Relaxed surfaces of KBa3MgTa3N8 (P21/c)

Miller indices refer to the conventional cell with roughly a = 5.9 Å, b = 12.0 Å, c = 16.5 Å, beta = 90.8°. A slab's termination, or an adsorbate's site, needn't be the most stable one. Unless it was free, the lattice is the bulk crystal's, which may come from another functional.

A (011) slab (24 Ba, 8 K, 8 Mg, 64 N and 24 Ta atoms), relaxed in r2SCAN with the first 72 atoms held:
128
Lattice="5.9274 0 0 0.2348 20.3585 0 0 0 35.0044" pbc="T T F"
K 4.078 9.579 12.306
Ba 4.348 13.056 12.358
N 1.595 1.125 12.537
N 1.606 12.422 12.493
N 4.097 6.785 12.775
N 4.321 15.846 12.819
Ba 1.58 15.213 12.955
K 1.849 18.689 13.007
Ba 1.039 7.793 13.458
Ba 4.23 3.91 13.774
N 4.341 18.815 14.222
Ta 1.196 1.645 14.296
N 1.489 3.587 14.336
N 5.177 1.388 14.449
Ta 1.313 11.866 14.355
Ta 4.64 16.872 14.514
N 5.295 11.643 14.552
Mg 4.097 6.915 14.851
N 2.38 10.272 14.88
N 0.522 16.544 14.931
Ta 4.119 0.019 15.381
N 5.027 8.633 15.449
N 1.713 13.382 15.387
N 5.288 5.384 15.647
N 2.249 6.447 15.598
Ta 4.236 10.337 15.571
N 2.263 0.657 15.653
Ta 1.17 4.887 15.832
N 3.561 16.173 15.929
Mg 1.713 15.319 16.146
Ba 4.771 13.724 16.556
Ba 1.498 18.518 16.573
Ba 1.381 8.633 16.977
N 5.145 19.973 17.041
K 3.961 2.896 17.1
N 4.223 10.963 17.413
N 1.469 4.014 17.592
K 1.732 12.081 17.904
Ba 4.312 6.344 18.028
N 0.783 15.363 17.964
Ba 0.921 1.253 18.449
Ba 4.429 16.818 18.431
Mg 4.215 20.016 18.858
N 2.366 19.163 19.076
Ta 4.522 10.09 19.173
Ta 1.456 4.64 19.433
N 3.444 8.53 19.407
N 0.405 9.593 19.358
N 3.43 14.32 19.351
N 3.98 1.595 19.618
N 0.665 6.344 19.556
Ta 1.574 14.958 19.624
N 3.313 4.705 20.124
N 5.405 18.791 20.073
Mg 1.595 8.062 20.153
N 0.398 3.334 20.452
Ta 1.288 18.463 20.49
Ta 4.379 3.111 20.65
N 0.515 13.589 20.556
N 4.204 11.39 20.668
Ta 4.497 13.332 20.708
N 1.587 16.52 20.783
Ba 1.462 11.067 21.23
Ba 4.654 7.184 21.546
K 4.078 16.646 21.998
Ba 4.348 20.123 22.05
N 1.595 8.193 22.229
N 1.606 19.49 22.185
N 4.086 2.555 22.511
N 4.097 13.852 22.467
Ba 1.345 1.921 22.647
K 1.615 5.398 22.698
K 5.456 6.184 7.777
N 1.291 17.467 8.103
N 0.82 8.308 8.285
Ba 5.081 19.148 8.268
Ba 4.583 9.664 8.67
Ba 1.087 14.851 8.734
N 2.238 12.344 9.361
Mg 4.07 12.976 9.409
Ta 4.532 2.957 9.494
N 0.356 2.476 9.698
N 3.564 7.347 9.684
Ta 1.779 17.941 9.837
N 3.523 1.463 9.86
Ta 1.653 7.928 9.898
N 4.448 14.864 9.873
N 0.881 19.583 10.105
N 5.324 11.656 10.283
N 3.751 17.986 10.327
Mg 1.604 0.956 10.414
Ta 1.259 11.477 10.724
N 4.257 4.328 10.862
N 0.548 6.59 10.888
N 0.745 16.592 10.891
Ta 4.546 6.3 11.027
N 1.664 9.555 10.973
Ta 4.725 16.396 10.953
Ba 1.499 4.009 11.45
Ba 4.675 0.039 11.873
Ba 1.018 14.938 23.132
Ba 4.194 10.968 23.554
N 4.028 5.422 24.031
Ta 1.146 8.677 23.978
N 5.145 8.387 24.117
N 1.436 10.649 24.142
N 5.182 18.744 24.114
Ta 1.203 18.94 24.052
Ta 4.434 3.5 24.281
Mg 4.089 14.021 24.59
N 0.369 3.321 24.721
N 2.176 17.35 24.678
N 5.047 15.752 24.9
N 1.245 0.113 25.132
Ta 4.04 7.049 25.107
N 2.17 13.514 25.145
Ta 4.148 17.395 25.167
N 2.129 7.63 25.321
N 5.336 12.501 25.306
Ta 1.161 12.021 25.51
Mg 1.623 2.001 25.596
N 3.454 2.633 25.643
Ba 4.606 0.127 26.27
Ba 1.11 5.313 26.335
N 4.873 6.669 26.72
Ba 0.846 16.188 26.736
N 4.636 17.869 26.902
K 0.236 8.793 27.228

A (011) slab (24 Ba, 8 K, 8 Mg, 64 N and 24 Ta atoms), relaxed in r2SCAN with the first 74 atoms held:
128
Lattice="5.9274 0 0 0.2348 20.3585 0 0 0 35.9876" pbc="T T F"
Ba 4.654 0.117 12.346
K 4.078 9.579 12.798
Ba 4.348 13.056 12.849
N 1.595 1.125 13.029
N 1.606 12.422 12.985
N 4.097 6.785 13.267
N 4.321 15.846 13.311
Ba 1.58 15.213 13.447
K 1.849 18.689 13.498
Ba 1.039 7.793 13.95
Ba 4.23 3.91 14.266
N 4.341 18.815 14.713
Ta 1.196 1.645 14.788
N 1.489 3.587 14.828
Ta 1.313 11.866 14.846
N 5.177 1.388 14.94
N 5.295 11.643 15.044
Ta 4.64 16.872 15.006
Mg 4.097 6.915 15.343
N 2.38 10.272 15.372
N 0.522 16.544 15.423
Ta 4.119 0.019 15.873
N 5.027 8.633 15.94
N 1.713 13.382 15.878
N 2.263 0.657 16.145
N 5.288 5.384 16.138
N 2.249 6.447 16.089
Ta 4.236 10.337 16.063
Ta 1.17 4.887 16.323
N 3.561 16.173 16.42
Mg 1.713 15.319 16.638
Ba 4.771 13.724 17.047
Ba 1.498 18.518 17.065
Ba 1.381 8.633 17.468
N 5.145 19.973 17.532
K 3.961 2.896 17.592
N 4.223 10.963 17.904
N 1.469 4.014 18.083
K 1.732 12.081 18.396
Ba 4.312 6.344 18.519
N 0.783 15.363 18.455
Ba 0.921 1.253 18.94
Ba 4.429 16.818 18.923
Mg 4.215 20.016 19.35
N 2.366 19.163 19.567
Ta 4.522 10.09 19.664
N 0.405 9.593 19.849
N 3.43 14.32 19.843
Ta 1.456 4.64 19.925
N 3.444 8.53 19.898
N 0.665 6.344 20.047
N 3.98 1.595 20.109
Ta 1.574 14.958 20.115
N 3.313 4.705 20.616
Mg 1.595 8.062 20.645
N 5.405 18.791 20.565
N 0.398 3.334 20.944
N 0.515 13.589 21.047
Ta 1.288 18.463 20.982
Ta 4.379 3.111 21.142
N 4.204 11.39 21.16
Ta 4.497 13.332 21.2
N 1.587 16.52 21.274
Ba 1.462 11.067 21.722
Ba 4.654 7.184 22.038
K 4.078 16.646 22.489
Ba 4.348 20.123 22.541
N 1.595 8.193 22.721
N 1.606 19.49 22.677
N 4.086 2.555 23.003
N 4.097 13.852 22.959
Ba 1.345 1.921 23.138
K 1.615 5.398 23.19
Ba 1.039 14.86 23.642
K 4.044 16.524 7.997
N 1.431 17.242 8.502
N 0.943 8.598 8.884
Ba 4.985 19.786 8.909
Ba 4.564 9.45 8.957
Ba 1.093 14.591 9.429
N 2.254 12.301 9.902
Mg 4.075 12.901 9.908
Ta 4.535 3.034 9.982
N 3.515 1.486 10.241
N 0.324 2.47 10.199
Ta 1.724 17.9 10.228
N 3.54 7.46 10.299
N 4.374 14.886 10.294
Ta 1.63 8.005 10.474
N 0.903 19.614 10.473
N 3.701 17.947 10.687
N 5.344 11.691 10.811
Mg 1.613 1.007 10.899
Ta 1.254 11.406 11.258
N 0.696 16.595 11.342
N 4.241 4.315 11.388
N 0.538 6.611 11.432
Ta 4.683 16.396 11.425
Ta 4.547 6.328 11.512
N 1.612 9.53 11.713
Ba 1.474 4.114 11.93
Ba 4.219 10.863 24.058
N 4.081 5.447 24.275
Ta 1.146 8.649 24.476
N 5.154 8.366 24.556
N 1.452 10.662 24.599
N 5.231 18.74 24.646
Ta 1.245 18.94 24.563
Ta 4.439 3.571 24.729
Mg 4.079 13.97 25.089
N 0.348 3.286 25.176
N 2.227 17.389 25.3
Ta 4.063 6.972 25.513
N 5.024 15.722 25.515
N 1.319 0.091 25.694
N 2.152 7.517 25.689
N 2.178 13.491 25.747
N 5.369 12.507 25.788
Ta 4.204 17.435 25.76
Ta 1.157 11.943 26.005
Mg 1.617 2.076 26.08
N 3.439 2.676 26.085
Ba 4.599 0.387 26.559
Ba 1.128 5.527 27.031
N 4.75 6.379 27.104
Ba 0.943 15.55 27.079
N 4.497 18.094 27.485
K 1.883 18.812 27.991

A (10-2) slab (36 Ba, 12 K, 12 Mg, 96 N and 36 Ta atoms), relaxed in r2SCAN with the first 80 atoms held:
192
Lattice="11.9948 0 0 0 20.1399 0 0 0 30.4043" pbc="T T F"
Ba 0.25 9.926 12.296
Ba 5.748 19.996 12.296
N 8.15 1.136 12.456
N 9.843 11.206 12.456
Ba 2.909 4.9 12.741
N 6.062 7.879 12.683
Ba 3.088 14.97 12.741
N 11.931 17.949 12.683
Ba 8.907 8.59 12.822
Ba 9.086 18.66 12.822
N 0.064 5.611 12.88
N 5.933 15.681 12.88
N 3.845 2.284 13.108
N 2.152 12.354 13.108
Ba 6.247 3.564 13.267
Ba 11.745 13.634 13.267
Ba 11.118 3.076 13.511
Ba 6.874 13.146 13.511
K 3.031 8.3 13.876
K 2.967 18.37 13.876
Mg 8.477 1.534 14.437
N 8.737 3.614 14.425
Mg 9.515 11.604 14.437
N 9.256 13.684 14.425
Ta 6.115 7.137 14.503
Ta 11.877 17.207 14.503
N 1.14 1.442 14.633
N 5.012 5.615 14.61
Ta 0.036 6.492 14.64
N 11.516 8.412 14.59
N 4.857 11.512 14.633
N 0.985 15.685 14.61
Ta 5.961 16.562 14.64
N 6.476 18.482 14.59
Ta 3.115 1.764 14.795
N 7.972 6.671 14.848
Ta 2.883 11.834 14.795
N 10.02 16.741 14.848
N 10.232 0.622 15.082
N 7.761 10.692 15.082
N 1.763 6.218 15.322
N 4.234 16.288 15.322
N 4.023 0.169 15.556
Ta 8.88 5.076 15.609
N 1.974 10.238 15.556
Ta 9.112 15.146 15.609
Ta 11.959 0.348 15.764
N 6.982 1.225 15.794
N 10.854 5.398 15.772
N 5.519 8.498 15.815
Ta 6.033 10.418 15.764
N 11.01 11.295 15.794
N 7.138 15.468 15.772
N 0.479 18.568 15.815
Ta 0.118 9.773 15.901
Ta 5.88 19.843 15.901
N 3.258 3.225 15.979
Mg 3.518 5.305 15.967
N 2.739 13.295 15.979
Mg 2.479 15.375 15.967
K 9.028 8.61 16.529
K 8.964 18.68 16.529
Ba 0.877 3.763 16.894
Ba 5.121 13.833 16.894
Ba 5.748 3.276 17.138
Ba 0.25 13.346 17.138
N 8.15 4.556 17.297
N 9.843 14.626 17.297
N 11.931 1.228 17.525
N 6.062 11.298 17.525
Ba 2.909 8.32 17.583
Ba 3.088 18.389 17.583
Ba 9.086 1.94 17.663
N 0.064 9.031 17.721
Ba 8.907 12.01 17.663
N 5.933 19.101 17.721
N 3.845 5.704 17.949
N 2.152 15.774 17.949
Ba 6.247 6.984 18.108
Ba 11.745 17.054 18.108
K 1.487 5.996 7.914
K 4.51 16.066 7.914
Ba 2.591 1.456 8.211
N 0.252 2.215 8.154
N 2.122 8.692 8.196
Ba 3.407 11.526 8.211
N 5.746 12.285 8.154
N 3.875 18.762 8.196
Ba 6.946 10.005 8.567
Ba 11.047 20.075 8.567
Ba 5.842 0.194 8.793
Ba 0.155 10.264 8.793
N 4.788 2.698 9.393
N 1.209 12.768 9.393
N 8.557 0.192 9.463
N 9.436 10.261 9.463
Ta 6.057 4.025 9.592
Ta 11.935 14.095 9.592
Ta 0.048 3.127 9.805
N 11.697 5.093 9.776
Mg 9.511 8.288 9.815
Ta 5.949 13.197 9.805
N 6.295 15.163 9.776
Mg 8.481 18.358 9.815
Ta 2.893 8.47 9.896
N 4.92 8.488 9.917
Ta 3.104 18.54 9.896
N 1.077 18.558 9.917
N 7.586 3.162 10.243
N 7.754 7.439 10.223
N 10.406 13.232 10.243
N 10.238 17.509 10.223
N 1.698 2.729 10.647
N 4.3 12.799 10.647
N 3.587 0.062 10.716
Ta 8.767 1.625 10.734
N 2.41 10.132 10.716
Ta 9.225 11.695 10.734
N 10.701 2.015 10.819
N 7.292 12.085 10.819
N 5.476 5.225 10.94
N 2.06 6.986 10.925
Ta 6.009 7.184 10.876
N 0.521 15.295 10.94
N 3.937 17.056 10.925
Ta 11.983 17.254 10.876
N 11.041 7.949 10.985
N 6.951 18.019 10.985
Mg 3.581 2.11 11.067
Ta 0.202 6.424 11.086
Mg 2.416 12.18 11.067
Ta 5.795 16.494 11.086
K 9.15 5.188 11.193
K 8.842 15.258 11.193
Ba 1.003 0.446 11.968
Ba 4.994 10.516 11.968
Ba 10.991 6.394 18.437
Ba 7.001 16.464 18.437
K 2.845 1.652 19.211
K 3.153 11.722 19.211
Ta 11.793 0.416 19.318
Mg 8.414 4.73 19.337
Ta 6.2 10.486 19.318
Mg 9.579 14.8 19.337
N 5.044 8.96 19.419
N 0.953 19.03 19.419
N 6.518 1.615 19.464
Ta 0.012 9.725 19.528
N 8.058 9.924 19.48
N 11.474 11.685 19.464
Ta 5.985 19.795 19.528
N 9.934 19.994 19.48
N 1.294 4.825 19.585
N 4.703 14.895 19.585
Ta 3.228 5.215 19.67
N 8.408 6.778 19.688
Ta 2.77 15.285 19.67
N 9.585 16.847 19.688
N 10.297 4.111 19.757
N 7.695 14.181 19.757
N 4.409 3.678 20.162
N 1.756 9.471 20.181
N 1.589 13.748 20.162
N 4.241 19.541 20.181
Ta 8.891 8.44 20.509
N 10.918 8.422 20.487
N 7.074 18.492 20.487
Ta 9.102 18.51 20.509
N 0.298 1.746 20.629
Ta 11.947 3.713 20.599
Mg 3.514 8.622 20.589
N 5.699 11.816 20.629
Ta 6.046 13.783 20.599
Mg 2.484 18.692 20.589
Ta 5.937 2.815 20.813
Ta 0.06 12.885 20.813
N 3.438 6.648 20.941
N 2.559 16.718 20.941
N 7.207 4.142 21.011
N 10.785 14.212 21.011
Ba 6.153 6.646 21.611
Ba 11.839 16.716 21.611
Ba 0.948 6.905 21.837
Ba 5.049 16.975 21.837
Ba 9.404 5.384 22.193
N 8.12 8.218 22.209
Ba 8.588 15.454 22.193
N 9.872 18.288 22.209
N 11.743 4.625 22.251
N 6.249 14.695 22.251
K 10.508 0.843 22.491
K 7.485 10.913 22.491

A (010) slab (12 Ba, 4 K, 4 Mg, 32 N and 12 Ta atoms), relaxed in r2SCAN with the first 27 atoms held:
64
Lattice="5.9274 0 0 0.2348 16.4497 0 0 0 27.5836" pbc="T T F"
Ba 1.498 1.234 11.673
Ta 4.354 3.439 11.805
N 5.412 5.095 11.859
Ta 1.431 5.392 11.887
Ta 4.731 11.058 11.959
N 0.75 11.355 11.987
Ta 1.809 13.011 12.041
Ba 4.664 15.215 12.173
N 2.497 3.794 12.402
Ba 4.465 7.53 12.8
N 5.145 2.134 12.908
N 1.724 6.938 13.063
N 4.332 10.441 13.686
N 1.822 13.59 13.897
N 2.366 0.281 14.075
Mg 4.215 1.099 14.402
N 5.64 15.843 14.662
Ba 1.274 10.853 14.832
Ta 1.522 15.332 14.806
K 4.195 4.751 14.89
Ba 1.156 2.628 15.011
Ta 1.405 7.107 15.038
K 4.313 12.976 14.954
N 5.523 7.618 15.181
Mg 4.332 9.324 15.441
N 2.484 8.506 15.768
N 1.704 5.365 15.946
K 1.651 10.135 7.038
N 4.985 11.029 7.981
N 3.367 8.144 8.167
Mg 1.823 7.119 8.587
K 1.673 3.201 8.837
N 0.27 8.197 8.824
Ta 4.687 9.345 8.838
Ta 4.584 1.043 9.021
Ba 4.955 13.24 9.131
N 0.464 0.673 9.166
Ba 4.739 5.962 9.209
Mg 1.875 15.548 9.511
N 3.804 16.047 9.668
N 4.238 2.704 9.965
N 1.909 5.793 10.091
N 4.395 9.519 10.838
N 1.056 14.307 10.849
Ba 1.665 9.071 10.972
N 3.683 12.687 11.511
N 4.381 2.282 16.054
N 2.933 11.805 16.589
N 2.011 14.91 16.722
Ba 4.628 15.792 17.285
N 5.977 12.41 17.399
Ta 1.866 13.122 17.562
Ta 1.637 5.029 17.841
Ta 4.576 2.88 17.864
Ba 4.527 6.97 17.866
N 4.525 9.698 18.009
Ta 4.296 11.59 17.991
N 0.515 3.446 18.102
Ba 1.547 9.27 18.207
N 3.361 4.341 18.41
N 1.132 6.689 18.619
N 4.196 1.376 18.954
N 3.027 12.705 19.035
Ba 1.827 1.975 19.712

A (001) slab (12 Ba, 4 K, 4 Mg, 32 N and 12 Ta atoms), relaxed in r2SCAN:
64
Lattice="5.9274 0 0 0 11.9948 0 0 0 32.8111" pbc="T T F"
Ba 3.66 7.553 7.904
N 2.175 9.579 7.968
Ba 3.876 11.272 8.952
N 5.089 9.193 9.056
Ta 1.047 9.088 9.38
Mg 1.436 2.576 9.59
N 1.694 7.247 9.713
N 0.385 1.086 10.159
N 2.107 4.158 10.413
N 1.61 10.215 10.923
Ta 1.424 5.87 11.02
Ba 4.466 3.026 11.189
Ta 1.292 0.014 11.499
K 3.865 8.687 11.492
N 5.478 5.683 11.573
N 3.032 0.757 12.053
N 2.415 6.42 12.625
K 1.523 3.092 13.13
Ta 4.246 5.834 13.09
N 0.185 11.916 13.109
Ta 4.19 11.962 13.503
Ba 0.946 9.065 13.581
N 4.103 3.993 13.719
N 3.728 10.23 14.028
N 4.933 6.973 14.421
N 4.056 1.069 15.13
Ba 1.296 5.762 15.236
Mg 3.934 8.582 15.285
Ta 4.438 3.023 15.404
Ba 1.292 0.682 15.559
N 0.357 3.088 15.815
N 2.029 8.212 15.978
N 3.428 3.783 16.833
N 5.101 8.907 16.996
Ba 4.166 11.313 17.252
Ta 1.019 8.972 17.407
Mg 1.524 3.413 17.526
Ba 4.162 6.233 17.575
N 1.402 10.926 17.681
N 0.525 5.022 18.39
N 1.729 1.765 18.783
N 1.355 8.002 19.092
Ba 4.512 2.929 19.23
Ta 1.268 0.032 19.308
N 5.273 0.079 19.702
Ta 1.212 6.161 19.722
K 3.935 8.903 19.681
N 3.043 5.575 20.186
N 2.426 11.238 20.758
N 5.907 6.312 21.238
K 1.593 3.308 21.319
Ta 4.166 11.981 21.312
Ba 0.992 8.969 21.622
Ta 4.034 6.125 21.791
N 3.848 1.78 21.888
N 3.351 7.837 22.398
N 5.073 10.909 22.652
N 3.764 4.748 23.098
Mg 4.022 9.418 23.221
Ta 4.411 2.907 23.431
N 0.369 2.802 23.755
Ba 1.582 0.723 23.86
N 3.283 2.416 24.843
Ba 1.798 4.441 24.907
